Relaxed point defects in Nb6CaZr20N27 (Fm-3m)

Each is one defect in a periodic cell, named by the atoms that it adds and removes. Nearby atoms may have rearranged, and its site needn't be the most stable one. Unless it was free, the lattice is the bulk crystal's, which may come from another functional.

One N vacancy (CaN26Nb6Zr20), relaxed in r2SCAN:
53
Lattice="6.8289 0 -6.8289 -6.8289 -6.8289 0 0 6.8289 -6.8289" pbc="T T T"
Nb 0 0 -11.525
Zr 2.241 2.241 -11.416
N 4.535 2.294 -11.364
N 2.294 4.535 -11.364
Zr 4.588 4.588 -11.416
N 0 0 -9.2
Zr 0 -2.263 -9.092
Zr -2.263 0 -9.092
Zr 2.263 0 -9.092
Zr 4.588 2.241 -9.07
Zr 0 2.263 -9.092
N 2.294 2.294 -9.123
N 4.535 4.535 -9.123
Zr 2.241 4.588 -9.07
Nb 0 -4.696 -6.829
N 0 -2.371 -6.829
Zr -2.263 -2.263 -6.829
Zr 2.263 -2.263 -6.829
Nb -4.696 0 -6.829
N -2.371 0 -6.829
Ca 0 0 -6.829
N 2.371 0 -6.829
Nb 4.696 0 -6.829
Zr -2.263 2.263 -6.829
Zr 2.263 2.263 -6.829
N 4.562 2.267 -6.829
N 0 2.371 -6.829
N 2.267 4.562 -6.829
Nb 0 4.696 -6.829
Zr -2.241 -4.588 -4.588
N 0 -4.562 -4.562
Zr 0 -2.263 -4.566
Zr -4.588 -2.241 -4.588
N -4.562 0 -4.562
Zr -2.263 0 -4.566
Zr 2.263 0 -4.566
N 4.562 0 -4.562
Zr 0 2.263 -4.566
N 0 4.562 -4.562
N -4.535 -4.535 -4.535
N -2.294 -2.294 -4.535
N 0 0 -4.458
N -2.294 -4.535 -2.294
N -4.535 -2.294 -2.294
N 0 -2.267 -2.267
N -2.267 0 -2.267
N 2.267 0 -2.267
N 0 2.267 -2.267
Zr -4.588 -4.588 -2.241
Zr -2.241 -2.241 -2.241
Nb 0 0 -2.133
N -4.562 -4.562 0
N -2.267 -2.267 0
